Relaxed structures from a DFT study of Fe in place of Ti at the head-to-tail 90° domain wall on (101) in tetragonal PbTiO3

They can include metastable forms and reference structures, such as a clean host or a free molecule. Learned potentials proposed many of the starting structures, and made any amorphous part.

The defect with the wall at one place (FeO156Pb52Ti51, charge -1, net moment 5 μB), relaxed in r2SCAN+rVV10:
260
Lattice="5.7218 7.7498 0 -5.7218 7.7498 0 2.3966 -0.0001 37.0891" pbc="T T T"
O 1.128 1.938 0.376
O -1.72 5.813 0.431
O 1.128 5.813 0.376
O 4.002 5.813 0.431
O -1.72 9.688 0.431
O 1.128 9.688 0.376
O 4.002 9.688 0.431
O 1.128 13.563 0.376
O -0.27 3.875 1.799
O -0.27 7.75 1.799
O 5.451 7.75 1.799
O -0.27 11.625 1.799
Ti -0.464 1.938 2.06
Ti -0.464 5.813 2.06
Ti -0.464 9.688 2.06
Ti -0.464 13.563 2.06
Pb 2.294 3.875 2.193
Pb -3.428 7.75 2.193
Pb 2.294 7.75 2.193
Pb 2.294 11.625 2.193
O 1.078 1.938 3.234
O -1.784 5.813 3.249
O 1.078 5.813 3.234
O 3.938 5.813 3.248
O -1.784 9.688 3.249
O 1.078 9.688 3.234
O 3.938 9.688 3.249
O 1.078 13.563 3.234
O 2.393 3.875 4.651
O -3.329 7.75 4.651
O 2.393 7.75 4.651
O 2.392 11.625 4.651
Ti -3.575 5.813 4.927
Ti 2.147 5.813 4.927
Ti -3.575 9.688 4.927
Ti 2.147 9.688 4.927
Pb -0.831 3.876 5.046
Pb -0.831 7.75 5.046
Pb 4.891 7.751 5.046
Pb -0.83 11.625 5.046
O 0.834 1.938 6.098
O -2.018 5.813 6.094
O 0.834 5.813 6.098
O 3.704 5.813 6.094
O -2.018 9.688 6.094
O 0.834 9.687 6.098
O 3.704 9.688 6.094
O 0.834 13.563 6.097
O -0.715 3.876 7.517
O -0.715 7.75 7.517
O 5.008 7.751 7.516
O -0.714 11.625 7.516
Ti -0.965 5.813 7.792
Ti 4.758 5.813 7.79
Ti -0.964 9.688 7.791
Ti 4.758 9.688 7.791
Pb 1.782 3.876 7.921
Pb 1.782 7.75 7.921
Pb -3.94 7.751 7.921
Pb 1.782 11.625 7.921
O 0.599 1.938 8.953
O -2.276 5.813 8.963
O 0.599 5.813 8.954
O 3.447 5.813 8.962
O -2.276 9.688 8.963
O 0.599 9.688 8.954
O 3.446 9.687 8.963
O 0.6 13.563 8.952
O 1.896 3.876 10.379
O 1.896 7.75 10.379
O -3.825 7.751 10.378
O 1.896 11.625 10.379
Ti 1.651 1.939 10.658
Ti 1.649 5.813 10.659
Ti 1.651 9.687 10.658
Ti 1.651 13.563 10.656
Pb -1.324 3.875 10.794
Pb -1.324 7.752 10.794
Pb 4.398 7.751 10.79
Pb -1.324 11.626 10.79
O 0.335 1.939 11.823
O -2.513 5.813 11.821
O 0.334 5.813 11.825
O 3.209 5.813 11.82
O -2.513 9.688 11.822
O 0.334 9.688 11.823
O 3.208 9.688 11.822
O 0.333 13.563 11.819
O -1.216 3.875 13.246
O -1.216 7.751 13.246
O 4.51 7.75 13.241
O -1.212 11.626 13.24
Ti -1.458 5.813 13.53
Ti 4.266 5.813 13.526
Ti -1.457 9.691 13.531
Ti 4.265 9.685 13.532
Pb 1.291 3.878 13.664
Pb 1.291 7.748 13.664
Pb -4.43 7.758 13.651
Pb 1.292 11.618 13.651
O 0.104 1.938 14.683
O -2.776 5.813 14.694
O 0.1 5.813 14.683
O 2.95 5.813 14.692
O -2.773 9.692 14.696
O 0.104 9.688 14.683
O 2.949 9.684 14.696
O 0.11 13.563 14.671
O 1.394 3.875 16.11
O -4.308 7.756 16.1
O 1.394 7.751 16.11
O 1.414 11.621 16.1
Ti 1.169 1.94 16.396
Ti 1.161 5.813 16.405
Ti 1.17 9.687 16.396
Ti 1.192 13.563 16.366
Pb -1.807 7.766 16.531
Pb 3.915 11.611 16.531
Pb 3.908 3.904 16.564
Pb 3.908 7.723 16.564
O -2.991 5.813 17.548
O -0.123 13.563 17.53
O -0.154 1.941 17.557
O -0.161 5.813 17.574
O 2.699 5.813 17.552
O -3.006 9.687 17.565
O -0.153 9.684 17.557
O 2.716 9.689 17.564
O 4.04 3.849 18.987
O -1.69 7.751 18.976
O 4.039 7.776 18.987
O 4.031 11.625 18.976
Ti -1.912 5.814 19.254
Fe 3.774 5.813 19.291
Pb 6.502 7.716 19.347
Ti -1.913 9.694 19.276
Ti 3.809 9.683 19.276
Pb 0.781 11.661 19.347
Pb 0.841 3.892 19.373
Pb 0.84 7.737 19.372
O -0.392 5.813 20.413
O 5.408 5.813 20.433
O -0.362 9.681 20.415
O 5.359 9.693 20.415
O 2.482 1.959 20.472
O 2.38 5.809 20.531
O 2.482 9.668 20.471
O 2.49 13.563 20.452
O 0.969 3.869 21.845
O 0.973 7.757 21.843
O 6.729 7.755 21.827
O 1.006 11.621 21.828
Ti 1.06 5.815 22.046
Ti 0.998 1.932 22.077
Ti 0.997 9.697 22.077
Ti 0.966 13.564 22.06
Pb 3.833 3.863 22.177
Pb -1.869 7.706 22.184
Pb 3.834 7.77 22.178
Pb 3.855 11.673 22.184
O 2.422 13.563 23.233
O 2.414 1.955 23.253
O -0.475 5.814 23.255
O 2.41 5.812 23.285
O 5.269 5.813 23.271
O -0.456 9.706 23.266
O 2.414 9.671 23.252
O 5.265 9.668 23.266
O 3.885 3.879 24.655
O 3.884 7.747 24.655
O -1.835 7.755 24.653
O 3.887 11.621 24.652
Ti -1.585 5.814 24.885
Ti 4.115 5.814 24.91
Ti -1.602 9.691 24.902
Ti 4.12 9.687 24.903
Pb 1.367 3.875 25.008
Pb 7.098 7.741 25.007
Pb 1.367 7.753 25.008
Pb 1.376 11.637 25.007
O 2.564 1.94 26.088
O -0.29 5.813 26.095
O 2.569 5.813 26.099
O 5.428 5.813 26.101
O -0.297 9.688 26.1
O 2.564 9.687 26.088
O 5.425 9.688 26.1
O 2.562 13.563 26.081
O 1.252 3.876 27.513
O 1.252 7.751 27.512
O 6.975 7.751 27.508
O 1.253 11.626 27.508
Ti 1.518 1.938 27.757
Ti 1.518 5.813 27.762
Ti 1.517 9.688 27.757
Ti 1.52 13.563 27.752
Pb 4.501 3.876 27.868
Pb -1.223 7.75 27.866
Pb 4.501 7.75 27.868
Pb 4.499 11.626 27.866
O 2.818 1.937 28.948
O -0.055 5.813 28.937
O 5.669 5.813 28.937
O -0.054 9.689 28.937
O 2.818 9.689 28.948
O 5.668 9.687 28.937
O 2.82 13.563 28.945
O 2.817 5.813 28.954
O 4.37 3.875 30.366
O -1.352 7.75 30.364
O 4.37 7.751 30.366
O 4.37 11.625 30.364
Ti -1.087 5.813 30.616
Ti 4.635 5.813 30.615
Ti -1.087 9.687 30.616
Ti 4.635 9.688 30.616
Pb 1.897 3.875 30.727
Pb 1.897 7.75 30.727
Pb 7.618 7.75 30.726
Pb 1.896 11.625 30.726
O 3.063 1.937 31.792
O 0.219 5.813 31.8
O 3.063 5.813 31.793
O 5.941 5.813 31.8
O 0.219 9.688 31.8
O 3.063 9.688 31.792
O 5.941 9.688 31.8
O 3.062 13.563 31.791
O 1.767 3.875 33.219
O 1.767 7.75 33.219
O 7.488 7.75 33.218
O 1.766 11.625 33.218
Ti 2.014 1.938 33.474
Ti 2.015 5.813 33.475
Ti 2.014 9.688 33.474
Ti 2.014 13.563 33.474
Pb 5.002 3.875 33.582
Pb -0.719 7.75 33.582
Pb 5.002 7.75 33.582
Pb 5.003 11.625 33.582
O 0.45 5.813 34.643
O 6.172 5.813 34.643
O 0.45 9.688 34.643
O 6.172 9.687 34.643
O 3.33 1.937 34.659
O 3.33 5.813 34.66
O 3.33 9.688 34.659
O 3.33 13.562 34.658
O 4.858 3.875 36.053
O -0.864 7.75 36.053
O 4.858 7.75 36.053
O 4.858 11.625 36.053
Ti -0.688 5.813 36.329
Ti 5.033 5.813 36.329
Ti -0.688 9.688 36.329
Ti 5.034 9.688 36.329
Pb 2.288 3.875 36.415
Pb 8.01 7.75 36.415
Pb 2.288 7.75 36.415
Pb 2.288 11.625 36.415

The defect with the wall at one place (FeO156Pb52Ti51, charge -1, net moment 5 μB), relaxed in r2SCAN+rVV10:
260
Lattice="5.7218 7.7498 0 -5.7218 7.7498 0 2.1353 -0.0001 37.0891" pbc="T T T"
O 1.119 1.938 0.375
O -1.729 5.813 0.431
O 1.119 5.813 0.376
O 3.993 5.813 0.431
O -1.729 9.688 0.431
O 1.119 9.688 0.375
O 3.993 9.688 0.431
O 1.119 13.563 0.375
O -0.279 3.875 1.799
O -0.279 7.75 1.799
O 5.443 7.75 1.799
O -0.279 11.625 1.799
Ti -0.473 1.938 2.057
Ti -0.473 5.813 2.057
Ti -0.473 9.688 2.057
Ti -0.473 13.563 2.057
Pb 2.284 3.875 2.189
Pb -3.438 7.75 2.189
Pb 2.284 7.75 2.189
Pb 2.284 11.625 2.189
O 1.07 1.938 3.232
O -1.792 5.813 3.248
O 1.07 5.813 3.232
O 3.929 5.813 3.247
O -1.792 9.688 3.248
O 1.07 9.688 3.232
O 3.929 9.688 3.248
O 1.07 13.563 3.232
O 2.386 3.875 4.649
O -3.336 7.75 4.649
O 2.386 7.75 4.649
O 2.386 11.625 4.649
Ti -3.582 5.812 4.923
Ti 2.14 5.812 4.923
Ti -3.582 9.687 4.923
Ti 2.14 9.687 4.923
Pb -0.838 3.875 5.041
Pb -0.838 7.75 5.041
Pb 4.884 7.75 5.041
Pb -0.838 11.624 5.041
O 0.828 1.938 6.096
O -2.024 5.812 6.092
O 0.828 5.812 6.096
O 3.698 5.812 6.091
O -2.024 9.687 6.091
O 0.828 9.687 6.096
O 3.698 9.687 6.091
O 0.828 13.562 6.095
O -0.719 3.875 7.514
O -0.719 7.749 7.514
O 5.003 7.75 7.514
O -0.719 11.624 7.514
Ti -0.969 1.937 7.786
Ti -0.97 5.812 7.787
Ti -0.969 9.687 7.786
Ti -0.969 13.562 7.785
Pb 1.776 3.875 7.915
Pb -3.945 7.75 7.915
Pb 1.776 7.749 7.915
Pb 1.777 11.624 7.915
O 0.596 13.562 8.948
O 0.595 1.937 8.95
O -2.281 5.812 8.96
O 0.594 5.812 8.951
O 3.442 5.812 8.959
O -2.28 9.687 8.96
O 0.595 9.687 8.95
O 3.442 9.686 8.96
O 1.893 3.875 10.375
O -3.829 7.75 10.375
O 1.892 7.749 10.375
O 1.893 11.624 10.375
Ti 1.646 1.938 10.652
Ti 1.645 5.812 10.653
Ti 1.646 9.686 10.652
Ti 1.647 13.562 10.65
Pb -1.329 3.873 10.787
Pb 4.393 7.749 10.783
Pb -1.329 7.751 10.787
Pb -1.329 11.624 10.783
O 0.331 1.937 11.82
O -2.517 5.812 11.816
O 0.33 5.812 11.821
O 3.205 5.812 11.815
O -2.517 9.687 11.816
O 0.331 9.687 11.82
O 3.205 9.686 11.817
O 0.33 13.562 11.815
O -1.22 3.873 13.241
O 4.506 7.749 13.236
O -1.219 7.75 13.242
O -1.216 11.625 13.236
Ti -1.463 5.812 13.523
Ti 4.26 5.812 13.52
Ti -1.463 9.69 13.525
Ti 4.259 9.684 13.525
Pb -4.436 7.757 13.645
Pb 1.286 11.617 13.645
Pb 1.286 3.877 13.659
Pb 1.286 7.747 13.659
O 0.098 1.936 14.679
O -2.78 5.812 14.689
O 0.094 5.812 14.679
O 2.945 5.812 14.687
O -2.778 9.691 14.69
O 0.098 9.688 14.679
O 2.943 9.684 14.69
O 0.104 13.562 14.668
O 1.386 3.873 16.107
O -4.314 7.754 16.095
O 1.386 7.751 16.107
O 1.408 11.621 16.096
Ti 1.157 1.938 16.389
Ti 1.15 5.812 16.399
Ti 1.157 9.687 16.389
Ti 1.18 13.562 16.36
Pb -1.814 3.861 16.522
Pb -1.814 7.765 16.522
Pb 3.899 7.719 16.561
Pb -1.823 11.657 16.561
O -2.998 5.813 17.542
O 2.689 5.812 17.543
O -0.13 13.563 17.527
O -0.16 1.938 17.555
O -0.168 5.812 17.57
O -3.013 9.682 17.556
O -0.161 9.687 17.554
O 2.708 9.693 17.557
O -1.7 3.878 18.975
O -1.7 7.748 18.975
O 4.018 7.778 18.989
O -1.703 11.597 18.988
Ti -1.946 5.813 19.243
Fe 3.722 5.813 19.293
Ti -1.948 9.692 19.262
Ti 3.773 9.685 19.262
Pb 0.809 3.897 19.38
Pb 0.809 7.73 19.38
Pb 6.463 7.718 19.355
Pb 0.741 11.658 19.355
O 2.459 1.948 20.448
O -0.407 5.813 20.425
O 5.366 5.813 20.445
O -0.384 9.68 20.427
O 2.459 9.679 20.449
O 5.337 9.696 20.427
O 2.464 13.563 20.429
O 2.353 5.813 20.536
O 6.674 7.752 21.84
O 0.952 11.625 21.84
O 0.93 3.867 21.852
O 0.932 7.76 21.851
Ti 0.762 1.928 22.103
Ti 0.799 5.813 22.081
Ti 0.763 9.7 22.103
Ti 0.743 13.564 22.09
Pb 3.483 3.89 22.151
Pb -2.216 7.734 22.174
Pb 3.482 7.736 22.151
Pb 3.505 11.645 22.174
O 2.278 1.944 23.247
O 2.278 9.685 23.247
O 2.29 13.564 23.236
O -0.594 5.814 23.293
O 2.266 5.814 23.282
O 5.123 5.814 23.307
O -0.592 9.7 23.306
O 5.13 9.678 23.306
O 3.671 3.879 24.672
O 3.67 7.749 24.672
O -2.046 7.754 24.663
O 3.676 11.624 24.663
Ti -1.844 5.814 24.887
Ti 3.862 5.814 24.91
Ti -1.857 9.696 24.901
Ti 3.864 9.682 24.901
Pb 1.1 3.879 25.021
Pb 6.833 7.747 25.026
Pb 1.1 7.75 25.021
Pb 1.111 11.632 25.025
O 2.32 1.938 26.092
O -0.535 5.814 26.103
O 2.324 5.814 26.103
O 5.184 5.814 26.113
O -0.543 9.691 26.11
O 2.32 9.692 26.092
O 5.179 9.688 26.11
O 2.324 13.564 26.089
O 0.999 3.877 27.51
O 0.999 7.752 27.51
O 6.722 7.752 27.509
O 1 11.627 27.509
Ti 1.256 1.94 27.759
Ti 1.256 5.814 27.763
Ti 1.256 9.688 27.759
Ti 1.258 13.564 27.756
Pb 4.239 3.877 27.861
Pb -1.485 7.752 27.858
Pb 4.239 7.752 27.861
Pb 4.236 11.627 27.858
O 2.559 1.939 28.949
O -0.312 5.814 28.939
O 5.413 5.814 28.942
O -0.311 9.69 28.941
O 2.559 9.69 28.949
O 5.411 9.688 28.941
O 2.56 13.564 28.948
O 2.558 5.814 28.955
O 4.106 3.876 30.367
O -1.617 7.752 30.364
O 4.106 7.752 30.367
O 4.106 11.626 30.364
Ti -1.353 5.814 30.614
Ti 4.37 5.814 30.614
Ti -1.352 9.689 30.614
Ti 4.37 9.689 30.614
Pb 1.633 3.877 30.727
Pb 1.633 7.751 30.727
Pb 7.354 7.751 30.726
Pb 1.632 11.626 30.726
O 2.796 1.938 31.792
O -0.048 5.814 31.801
O 2.797 5.814 31.794
O 5.674 5.814 31.802
O -0.048 9.688 31.802
O 2.796 9.689 31.792
O 5.674 9.689 31.802
O 2.796 13.564 31.791
O 1.498 3.876 33.22
O 1.498 7.751 33.22
O 7.219 7.751 33.219
O 1.497 11.626 33.219
Ti 1.745 1.938 33.473
Ti 1.746 5.814 33.474
Ti 1.745 9.689 33.473
Ti 1.745 13.563 33.473
Pb 4.734 3.876 33.579
Pb -0.988 7.751 33.579
Pb 4.734 7.751 33.579
Pb 4.734 11.626 33.579
O 0.181 5.813 34.643
O 5.903 5.813 34.643
O 0.181 9.688 34.643
O 5.903 9.688 34.643
O 3.06 1.938 34.659
O 3.06 5.813 34.66
O 3.06 9.689 34.659
O 3.06 13.563 34.659
O 4.587 3.876 36.053
O -1.135 7.75 36.053
O 4.587 7.751 36.053
O 4.587 11.626 36.053
Ti -0.958 5.813 36.327
Ti 4.763 5.813 36.327
Ti -0.959 9.688 36.327
Ti 4.763 9.688 36.327
Pb 2.018 3.875 36.412
Pb 2.018 7.751 36.412
Pb 7.74 7.75 36.412
Pb 2.018 11.626 36.412

The defect with the wall at one place (FeO156Pb52Ti51, charge -1, net moment 5 μB), relaxed in r2SCAN+rVV10:
260
Lattice="5.7218 7.7498 0 -5.7218 7.7498 0 3.587 -0.0001 37.0891" pbc="T T T"
O -1.316 1.938 0.44
O -4.19 5.813 0.385
O -1.316 5.813 0.44
O 1.532 5.813 0.385
O -4.19 9.688 0.385
O -1.316 9.688 0.44
O 1.532 9.688 0.385
O -1.316 13.563 0.44
O 0.133 3.875 1.808
O 0.133 7.75 1.808
O 5.855 7.75 1.808
O 0.133 11.625 1.808
Ti -0.06 1.938 2.066
Ti -0.06 5.813 2.066
Ti -0.06 9.688 2.066
Ti -0.06 13.563 2.066
Pb 2.698 3.875 2.199
Pb -3.024 7.75 2.199
Pb 2.698 7.75 2.198
Pb 2.698 11.625 2.199
O 1.482 1.938 3.241
O 1.482 5.813 3.241
O 1.482 9.688 3.241
O 1.482 13.563 3.241
O -1.38 5.813 3.256
O 4.341 5.813 3.256
O -1.381 9.688 3.256
O 4.341 9.688 3.256
O 2.797 3.875 4.658
O -2.925 7.75 4.658
O 2.797 7.75 4.658
O 2.797 11.625 4.658
Ti -3.171 5.813 4.932
Ti 2.551 5.813 4.932
Ti -3.171 9.688 4.933
Ti 2.551 9.688 4.932
Pb -0.428 3.875 5.05
Pb -0.428 7.75 5.05
Pb 5.294 7.75 5.05
Pb -0.428 11.625 5.05
O 1.238 1.938 6.105
O -1.613 5.813 6.1
O 1.238 5.813 6.105
O 4.109 5.813 6.099
O -1.613 9.688 6.1
O 1.238 9.688 6.105
O 4.109 9.688 6.1
O 1.238 13.563 6.105
O -0.312 3.875 7.523
O -0.312 7.75 7.523
O 5.41 7.75 7.523
O -0.312 11.625 7.523
Ti -0.562 1.938 7.797
Ti -0.562 5.813 7.797
Ti -0.562 9.687 7.797
Ti -0.562 13.562 7.796
Pb 2.181 3.875 7.923
Pb -3.541 7.75 7.923
Pb 2.181 7.75 7.923
Pb 2.181 11.625 7.923
O 1.001 1.937 8.959
O -1.876 5.813 8.967
O 1.002 5.813 8.959
O 3.846 5.813 8.966
O -1.876 9.687 8.967
O 1.001 9.688 8.959
O 3.846 9.688 8.967
O 1.001 13.563 8.96
O 2.297 3.875 10.384
O -3.424 7.75 10.384
O 2.297 7.75 10.384
O 2.298 11.625 10.384
Ti 2.063 1.937 10.664
Ti 2.062 5.813 10.663
Ti 2.063 9.688 10.664
Ti 2.062 13.563 10.665
Pb -0.921 3.874 10.787
Pb -0.921 7.752 10.787
Pb 4.802 7.75 10.785
Pb -0.92 11.625 10.785
O 0.738 1.938 11.832
O -2.106 5.813 11.821
O 0.738 5.813 11.831
O 3.617 5.813 11.818
O -2.107 9.688 11.821
O 0.738 9.688 11.832
O 3.615 9.687 11.821
O 0.738 13.563 11.832
O -0.791 3.874 13.232
O 4.93 7.749 13.229
O -0.79 7.752 13.233
O -0.792 11.626 13.229
Ti -0.96 5.813 13.527
Ti 4.761 5.813 13.527
Ti -0.961 9.692 13.532
Ti 4.761 9.684 13.532
Pb 1.789 3.868 13.622
Pb -3.933 7.749 13.634
Pb 1.789 7.758 13.621
Pb 1.789 11.627 13.634
O 0.55 5.812 14.647
O 0.547 1.936 14.65
O -2.321 5.813 14.709
O 3.391 5.813 14.7
O -2.328 9.688 14.71
O 0.547 9.69 14.65
O 3.394 9.687 14.71
O 0.548 13.562 14.651
O 1.943 3.872 16.069
O -3.761 7.753 16.079
O 1.942 7.754 16.069
O 1.961 11.623 16.079
Ti 2.109 5.813 16.33
Ti 2.131 1.939 16.359
Ti 2.131 9.687 16.358
Ti 2.135 13.563 16.365
Pb -0.646 3.862 16.504
Pb 5.089 7.718 16.542
Pb -0.646 7.765 16.504
Pb -0.633 11.659 16.542
O 0.607 1.947 17.53
O -2.255 5.813 17.548
O 0.592 5.813 17.516
O 3.432 5.814 17.509
O -2.26 9.686 17.534
O 0.607 9.68 17.529
O 3.461 9.689 17.534
O 0.625 13.563 17.517
O -0.713 3.88 18.944
O -0.713 7.746 18.944
O 5.014 7.782 18.955
O -0.709 11.595 18.954
Ti -0.453 5.814 19.216
Ti -0.453 9.69 19.234
Ti 5.269 9.687 19.234
Pb 2.569 3.908 19.33
Fe 5.318 5.813 19.268
Pb 2.569 7.721 19.331
Pb -3.23 7.725 19.354
Pb 2.492 11.652 19.355
O 0.858 1.932 20.413
O -1.992 5.813 20.405
O 0.854 5.814 20.397
O 3.687 5.814 20.421
O -2.012 9.68 20.407
O 0.858 9.695 20.413
O 3.71 9.696 20.408
O 0.963 13.562 20.504
O 2.39 3.876 21.834
O -3.313 7.761 21.842
O 2.39 7.751 21.835
O 2.41 11.616 21.842
Ti 2.661 1.948 22.077
Ti 2.671 5.814 22.069
Ti 2.661 9.679 22.078
Ti 2.637 13.564 22.057
Pb -0.089 3.882 22.184
Pb -0.089 7.745 22.184
Pb 5.654 7.721 22.16
Pb -0.067 11.655 22.16
O 1.073 5.813 23.248
O 1.083 1.937 23.254
O -1.771 5.814 23.259
O 3.966 5.814 23.272
O -1.765 9.696 23.273
O 1.083 9.69 23.254
O 3.957 9.681 23.274
O 1.094 13.563 23.281
O -0.234 3.875 24.674
O 5.494 7.748 24.686
O -0.234 7.752 24.674
O -0.229 11.628 24.686
Ti 0.033 5.814 24.914
Ti 5.757 5.813 24.933
Ti 0.036 9.695 24.915
Ti 5.757 9.682 24.914
Pb 3.018 3.875 25.03
Pb -2.703 7.746 25.022
Pb 3.018 7.752 25.03
Pb 3.019 11.631 25.022
O 1.331 1.94 26.113
O -1.544 5.814 26.1
O 1.329 5.814 26.111
O 4.178 5.814 26.108
O -1.542 9.688 26.103
O 1.331 9.687 26.113
O 4.18 9.688 26.103
O 1.332 13.563 26.13
O 2.872 3.876 27.529
O -2.85 7.751 27.53
O 2.871 7.75 27.53
O 2.872 11.625 27.53
Ti 3.139 1.937 27.77
Ti 3.137 5.813 27.776
Ti 3.138 9.689 27.77
Ti 3.136 13.563 27.771
Pb 0.398 3.875 27.88
Pb 0.398 7.751 27.881
Pb 6.121 7.752 27.884
Pb 0.399 11.624 27.884
O 1.561 1.939 28.952
O -1.286 5.813 28.963
O 1.56 5.813 28.952
O 4.436 5.813 28.967
O -1.285 9.688 28.964
O 1.562 9.688 28.952
O 4.437 9.688 28.964
O 1.563 13.563 28.956
O 0.258 3.876 30.378
O 0.258 7.75 30.378
O 5.981 7.751 30.38
O 0.259 11.625 30.38
Ti 0.52 5.813 30.627
Ti 6.243 5.813 30.628
Ti 0.521 9.687 30.627
Ti 6.243 9.688 30.627
Pb 3.505 3.875 30.738
Pb -2.217 7.75 30.737
Pb 3.505 7.751 30.738
Pb 3.505 11.625 30.737
O 1.827 1.939 31.813
O -1.053 5.813 31.804
O 1.826 5.813 31.813
O 4.67 5.813 31.806
O -1.052 9.687 31.805
O 1.827 9.687 31.814
O 4.67 9.688 31.805
O 1.826 13.563 31.815
O 3.368 3.875 33.23
O -2.354 7.75 33.23
O 3.368 7.75 33.23
O 3.367 11.625 33.23
Ti 3.614 1.938 33.484
Ti 3.614 5.813 33.484
Ti 3.614 9.688 33.484
Ti 3.613 13.563 33.484
Pb 0.88 3.875 33.591
Pb 0.88 7.75 33.591
Pb 6.602 7.75 33.591
Pb 0.881 11.625 33.591
O 2.049 1.938 34.653
O -0.794 5.813 34.67
O 2.049 5.813 34.653
O 4.928 5.813 34.671
O -0.793 9.688 34.671
O 2.049 9.688 34.653
O 4.928 9.688 34.67
O 2.049 13.563 34.654
O 0.731 3.875 36.062
O 0.731 7.75 36.062
O 6.453 7.75 36.063
O 0.731 11.625 36.063
Ti 0.906 5.813 36.337
Ti 6.628 5.813 36.337
Ti 0.906 9.688 36.337
Ti 6.628 9.688 36.337
Pb 3.883 3.875 36.422
Pb -1.838 7.75 36.422
Pb 3.883 7.75 36.422
Pb 3.883 11.625 36.421
